Relaxed point defects in Ga3AlO6 (R3)

Each is one defect in a periodic cell, named by the atoms that it adds and removes. Nearby atoms may have rearranged, and its site needn't be the most stable one. Unless it was free, the lattice is the bulk crystal's, which may come from another functional.

One interstitial F atom (Al8FGa24O48, charge -1), relaxed in r2SCAN:
81
Lattice="-4.9287 -8.5368 0 -9.8575 0 0 -4.9287 -2.8456 -8.8839" pbc="T T T"
Ga -9.856 -8.538 -8.62
Ga -14.792 -8.539 -8.542
Ga -12.318 -4.274 -8.544
Ga -7.392 -4.264 -8.543
O -13.856 -10.023 -7.77
O -8.93 -10.027 -7.8
O -16.564 -8.63 -7.821
O -11.607 -8.592 -7.8
O -13.968 -6.981 -7.77
O -9.031 -6.991 -7.8
O -11.351 -5.762 -7.821
O -6.453 -5.756 -7.771
O -14.077 -4.337 -7.77
O -9.143 -4.329 -7.768
O -11.5 -2.723 -7.769
O -6.585 -2.682 -7.823
Al -12.299 -7.106 -6.918
Al -7.395 -7.139 -6.918
Al -9.857 -2.847 -6.885
Al -4.947 -2.832 -6.919
Ga -17.249 -9.969 -6.396
Ga -12.326 -9.959 -6.397
Ga -9.851 -5.69 -6.397
Ga -14.786 -5.692 -6.314
O -15.828 -7.273 -5.695
O -12.896 -5.809 -5.693
O -5.776 -3.998 -5.698
O -15.507 -10.11 -5.597
O -10.58 -10.07 -5.613
O -13.068 -8.371 -5.605
O -8.168 -8.401 -5.614
O -10.821 -7.145 -5.612
O -8.103 -5.844 -5.602
O -10.601 -4.112 -5.597
O -13.327 -2.868 -5.602
O -8.39 -2.86 -5.596
Ga -14.774 -8.548 -4.715
Ga -9.856 -8.538 -4.741
Ga -12.317 -4.256 -4.713
Ga -7.404 -4.274 -4.712
F -4.932 -5.688 -4.41
Ga -12.299 -7.121 -4.139
Ga -7.408 -7.131 -4.138
Ga -9.857 -2.847 -4.118
Ga -4.933 -2.823 -4.138
O -11.374 -8.619 -3.344
O -6.447 -8.593 -3.338
O -9.168 -7.181 -3.343
O -11.514 -5.557 -3.338
O -8.961 -4.321 -3.326
O -11.581 -2.881 -3.326
O -6.678 -2.923 -3.337
O -9.027 -1.334 -3.328
O -4.099 -1.272 -3.343
O -13.956 -7.345 -3.212
O -6.778 -5.58 -3.21
O -3.907 -4.147 -3.211
Al -4.928 -5.692 -2.593
Al -9.87 -5.692 -2.451
Al -7.386 -1.435 -2.453
Al -2.457 -1.412 -2.452
Ga -9.857 -8.538 -1.956
Ga -14.759 -8.555 -1.913
Ga -7.42 -4.285 -1.908
Ga -12.319 -4.238 -1.91
O -8.113 -8.665 -1.166
O -10.62 -6.966 -1.167
O -5.677 -6.957 -1.179
O -13.316 -5.709 -1.176
O -5.647 -4.413 -1.176
O -5.91 -1.447 -1.165
O -13.017 -8.721 -1.112
O -8.434 -5.711 -1.109
O -10.586 -4.404 -1.141
O -8.145 -2.702 -1.142
O -3.191 -2.649 -1.111
O -10.839 -1.436 -1.14
Ga -12.331 -7.117 -0.318
Ga -7.386 -7.107 -0.319
Ga -4.923 -2.854 -0.318
Ga -9.857 -2.847 -0.26

One interstitial F atom (Al8FGa24O48, charge +1), loosely relaxed in r2SCAN:
81
Lattice="-4.9287 -8.5368 0 -9.8575 0 0 -4.9287 -2.8456 -8.8839" pbc="T T T"
Ga -14.821 -8.516 -8.567
Ga -9.875 -8.532 -8.473
Ga -12.376 -4.234 -8.534
Ga -7.438 -4.236 -8.545
O -13.888 -10.001 -7.8
O -8.959 -10.028 -7.775
O -16.59 -8.601 -7.824
O -11.64 -8.583 -7.8
O -14.003 -6.961 -7.779
O -9.073 -6.95 -7.78
O -11.414 -5.719 -7.781
O -6.495 -5.723 -7.76
O -9.182 -4.31 -7.756
O -11.54 -2.695 -7.788
O -6.601 -2.695 -7.775
O -14.12 -4.327 -7.733
Al -12.351 -7.087 -6.933
Al -7.419 -7.11 -6.944
Al -4.969 -2.854 -6.871
Al -9.903 -2.82 -6.907
Ga -17.297 -9.968 -6.417
Ga -12.351 -9.939 -6.427
Ga -9.877 -5.661 -6.378
Ga -14.81 -5.717 -6.306
O -13.087 -8.367 -5.651
O -15.842 -7.217 -5.672
O -15.566 -10.116 -5.618
O -10.622 -10.111 -5.591
O -8.194 -8.385 -5.637
O -10.84 -7.141 -5.629
O -13.02 -5.82 -5.601
O -8.114 -5.815 -5.566
O -10.644 -4.1 -5.579
O -13.365 -2.851 -5.583
O -8.446 -2.811 -5.623
O -5.729 -4.139 -5.521
Ga -14.787 -8.616 -4.803
Ga -7.492 -4.174 -4.787
Ga -9.87 -8.555 -4.746
Ga -12.374 -4.234 -4.711
Ga -7.432 -7.194 -4.21
Ga -12.199 -7.094 -4.207
Ga -9.92 -2.845 -4.109
Ga -4.979 -2.79 -4.092
O -14.709 -6.379 -3.721
O -11.382 -8.601 -3.358
O -13.867 -7.483 -3.351
O -9.154 -7.151 -3.36
O -6.451 -8.569 -3.337
O -11.542 -5.527 -3.335
O -8.954 -4.301 -3.332
O -11.642 -2.871 -3.319
O -6.746 -2.918 -3.32
O -9.076 -1.334 -3.336
O -4.127 -1.242 -3.339
F -6.81 -5.497 -3.245
O -4.011 -4.144 -3.22
Al -9.886 -5.675 -2.463
Al -7.433 -1.381 -2.455
Al -2.498 -1.388 -2.442
Al -4.939 -5.444 -2.254
Ga -14.84 -8.541 -1.893
Ga -9.881 -8.512 -1.948
Ga -12.317 -4.19 -1.917
Ga -7.543 -4.138 -1.853
O -8.134 -8.633 -1.162
O -10.642 -6.929 -1.184
O -5.688 -6.889 -1.179
O -8.42 -5.673 -1.159
O -5.963 -1.408 -1.164
O -13.08 -8.642 -1.148
O -13.344 -5.641 -1.132
O -10.591 -4.372 -1.149
O -5.773 -4.326 -1.12
O -8.224 -2.595 -1.11
O -3.25 -2.633 -1.112
O -10.9 -1.415 -1.13
Ga -12.346 -7.088 -0.317
Ga -7.415 -7.078 -0.315
Ga -4.973 -2.783 -0.276
Ga -9.922 -2.808 -0.23

One interstitial F atom (Al8FGa24O48, charge +3), loosely relaxed in r2SCAN:
81
Lattice="-4.9287 -8.5368 0 -9.8575 0 0 -4.9287 -2.8456 -8.8839" pbc="T T T"
Ga -14.74 -8.532 -8.574
Ga -9.799 -8.503 -8.615
Ga -7.366 -4.233 -8.584
Ga -12.328 -4.262 -8.533
O -11.43 -2.708 -7.866
O -13.816 -10.035 -7.809
O -8.803 -9.958 -7.845
O -11.544 -8.598 -7.808
O -16.491 -8.536 -7.825
O -13.911 -6.974 -7.811
O -9.024 -6.973 -7.775
O -11.358 -5.729 -7.755
O -6.438 -5.732 -7.823
O -9.089 -4.338 -7.771
O -6.545 -2.702 -7.822
O -14.072 -4.29 -7.707
Al -4.861 -2.708 -7.176
Al -12.267 -7.127 -6.902
Al -7.378 -7.062 -6.905
Al -9.835 -2.868 -6.913
Ga -17.078 -9.804 -6.507
Ga -14.706 -5.777 -6.494
Ga -12.397 -9.966 -6.445
Ga -9.854 -5.705 -6.293
O -10.535 -10.118 -5.806
F -12.95 -2.818 -5.779
O -15.44 -10.074 -5.633
O -13.045 -8.374 -5.628
O -8.12 -8.386 -5.617
O -10.826 -7.182 -5.584
O -15.755 -7.098 -5.623
O -13.023 -5.804 -5.608
O -8.11 -5.838 -5.576
O -5.952 -4.209 -5.64
O -10.592 -4.107 -5.59
O -8.371 -2.866 -5.589
O -5.187 -3.194 -5.19
Ga -14.755 -8.51 -4.755
Ga -9.801 -8.585 -4.703
Ga -12.279 -4.308 -4.682
Ga -7.563 -4.288 -4.583
Ga -12.282 -7.151 -4.126
Ga -7.373 -7.113 -4.125
Ga -9.887 -2.803 -4.135
O -11.355 -8.642 -3.363
O -6.428 -8.588 -3.363
O -14.044 -7.201 -3.363
O -3.992 -4.367 -3.386
O -11.625 -2.923 -3.361
O -4.069 -1.291 -3.375
O -9.124 -7.194 -3.338
O -11.499 -5.58 -3.339
O -6.59 -5.558 -3.317
O -8.976 -4.303 -3.293
O -6.775 -2.925 -3.265
O -9.051 -1.283 -3.338
Ga -4.95 -2.85 -2.847
Al -9.853 -5.709 -2.466
Al -4.92 -5.749 -2.5
Al -7.437 -1.398 -2.455
Al -2.415 -1.399 -2.494
Ga -14.774 -8.538 -1.974
Ga -9.816 -8.502 -1.94
Ga -12.275 -4.299 -1.931
Ga -7.428 -4.251 -1.865
O -5.599 -4.295 -1.253
O -3.317 -2.726 -1.29
O -5.809 -1.526 -1.278
O -13.02 -8.694 -1.157
O -8.075 -8.688 -1.167
O -10.578 -6.947 -1.18
O -5.644 -6.939 -1.166
O -13.307 -5.712 -1.184
O -10.557 -4.422 -1.166
O -10.856 -1.448 -1.172
O -8.377 -5.709 -1.147
O -8.143 -2.648 -1.087
Ga -12.275 -7.117 -0.377
Ga -7.363 -7.107 -0.34
Ga -9.877 -2.856 -0.348
Ga -4.899 -2.821 -0.115

One interstitial F atom (Al8FGa24O48, atomic moments summing to 0.9 μB), loosely relaxed in r2SCAN:
81
Lattice="-4.9287 -8.5368 0 -9.8575 0 0 -4.9287 -2.8456 -8.8839" pbc="T T T"
Ga -14.802 -8.542 -8.563
Ga -9.858 -8.524 -8.561
Ga -12.327 -4.269 -8.552
Ga -7.4 -4.266 -8.553
O -13.855 -10.021 -7.783
O -8.941 -10.027 -7.803
O -16.571 -8.621 -7.832
O -11.615 -8.604 -7.795
O -13.97 -6.988 -7.785
O -9.037 -6.973 -7.792
O -11.366 -5.749 -7.809
O -6.459 -5.749 -7.779
O -14.082 -4.338 -7.777
O -9.148 -4.324 -7.783
O -11.509 -2.715 -7.792
O -6.574 -2.707 -7.799
Al -12.311 -7.101 -6.94
Al -7.397 -7.127 -6.928
Al -4.935 -2.859 -6.9
Al -9.863 -2.846 -6.906
Ga -17.257 -9.964 -6.421
Ga -12.328 -9.959 -6.401
Ga -9.844 -5.678 -6.402
Ga -14.778 -5.726 -6.333
O -15.82 -7.243 -5.71
O -12.943 -5.807 -5.674
O -15.518 -10.125 -5.62
O -10.582 -10.105 -5.612
O -13.073 -8.361 -5.605
O -8.151 -8.391 -5.617
O -10.812 -7.154 -5.637
O -8.102 -5.83 -5.605
O -10.608 -4.11 -5.607
O -5.686 -4.119 -5.588
O -13.324 -2.856 -5.61
O -8.387 -2.861 -5.607
Ga -14.785 -8.594 -4.768
Ga -9.828 -8.555 -4.753
Ga -7.408 -4.256 -4.716
Ga -12.328 -4.241 -4.736
Ga -12.184 -7.107 -4.2
Ga -7.4 -7.087 -4.136
F -14.663 -6.157 -4.114
Ga -9.875 -2.854 -4.127
Ga -4.94 -2.807 -4.122
O -11.345 -8.625 -3.365
O -9.158 -7.167 -3.354
O -11.511 -5.534 -3.356
O -4.087 -1.264 -3.352
O -6.402 -8.551 -3.349
O -8.97 -4.309 -3.333
O -3.966 -4.181 -3.255
O -11.61 -2.878 -3.343
O -6.691 -2.893 -3.342
O -9.051 -1.325 -3.343
O -6.752 -5.5 -3.244
O -13.708 -7.458 -3.108
Al -9.873 -5.681 -2.459
Al -7.394 -1.417 -2.467
Al -2.462 -1.403 -2.464
Al -4.993 -5.557 -2.431
Ga -9.854 -8.527 -1.961
Ga -14.815 -8.576 -1.88
Ga -12.326 -4.227 -1.934
Ga -7.461 -4.244 -1.921
O -8.102 -8.655 -1.177
O -10.634 -6.956 -1.186
O -5.678 -6.934 -1.205
O -13.346 -5.672 -1.166
O -10.595 -4.399 -1.153
O -5.924 -1.427 -1.168
O -13.044 -8.692 -1.145
O -8.43 -5.702 -1.127
O -5.695 -4.378 -1.134
O -8.167 -2.67 -1.144
O -3.217 -2.649 -1.137
O -10.867 -1.452 -1.146
Ga -12.342 -7.099 -0.328
Ga -7.395 -7.097 -0.315
Ga -9.87 -2.851 -0.26
Ga -4.934 -2.824 -0.308

One interstitial F atom (Al8FGa24O48, charge +2, atomic moments summing to 0.9 μB), loosely relaxed in r2SCAN:
81
Lattice="-4.9287 -8.5368 0 -9.8575 0 0 -4.9287 -2.8456 -8.8839" pbc="T T T"
Ga -14.824 -8.524 -8.569
Ga -12.377 -4.232 -8.543
Ga -7.437 -4.242 -8.549
Ga -9.876 -8.516 -8.416
O -13.889 -10.001 -7.797
O -8.959 -10.025 -7.77
O -16.576 -8.592 -7.795
O -11.65 -8.59 -7.797
O -14.006 -6.962 -7.786
O -9.063 -6.941 -7.768
O -11.414 -5.709 -7.779
O -6.492 -5.729 -7.755
O -9.175 -4.311 -7.762
O -11.545 -2.694 -7.791
O -6.604 -2.696 -7.784
O -14.125 -4.322 -7.748
Al -12.351 -7.082 -6.952
Al -7.411 -7.105 -6.926
Al -4.975 -2.853 -6.882
Al -9.9 -2.826 -6.915
Ga -17.302 -9.982 -6.418
Ga -12.355 -9.938 -6.428
Ga -14.798 -5.695 -6.355
Ga -9.865 -5.663 -6.384
O -10.819 -7.158 -5.654
O -15.576 -10.135 -5.617
O -10.624 -10.115 -5.601
O -13.089 -8.359 -5.635
O -8.177 -8.392 -5.631
O -15.802 -7.172 -5.587
O -13.008 -5.815 -5.619
O -8.107 -5.824 -5.553
O -10.62 -4.104 -5.585
O -13.368 -2.867 -5.579
O -8.446 -2.803 -5.612
O -5.727 -4.143 -5.523
Ga -14.798 -8.648 -4.836
Ga -9.862 -8.579 -4.752
Ga -7.491 -4.177 -4.794
Ga -12.335 -4.235 -4.744
Ga -12.14 -7.101 -4.255
Ga -7.471 -7.207 -4.2
Ga -9.914 -2.843 -4.107
Ga -4.992 -2.804 -4.117
O -14.557 -6.272 -3.731
O -11.388 -8.599 -3.366
O -9.172 -7.161 -3.355
O -6.437 -8.55 -3.334
O -13.846 -7.375 -3.337
O -11.548 -5.532 -3.345
O -8.942 -4.304 -3.334
O -11.653 -2.89 -3.327
O -6.75 -2.926 -3.321
O -9.089 -1.27 -3.345
O -4.135 -1.266 -3.348
F -6.753 -5.537 -3.234
O -4.054 -4.21 -3.22
Al -9.89 -5.677 -2.459
Al -7.431 -1.374 -2.459
Al -2.508 -1.4 -2.448
Al -5.005 -5.444 -2.162
Ga -14.863 -8.562 -1.861
Ga -9.888 -8.512 -1.943
Ga -12.32 -4.213 -1.91
Ga -7.559 -4.129 -1.853
O -13.093 -8.626 -1.166
O -8.138 -8.642 -1.171
O -10.651 -6.927 -1.181
O -5.699 -6.897 -1.191
O -8.419 -5.677 -1.168
O -10.595 -4.382 -1.155
O -5.975 -1.4 -1.166
O -13.365 -5.637 -1.11
O -5.81 -4.311 -1.078
O -3.269 -2.654 -1.135
O -8.242 -2.579 -1.127
O -10.92 -1.436 -1.135
Ga -12.351 -7.086 -0.309
Ga -7.428 -7.084 -0.313
Ga -4.979 -2.77 -0.271
Ga -9.929 -2.82 -0.243
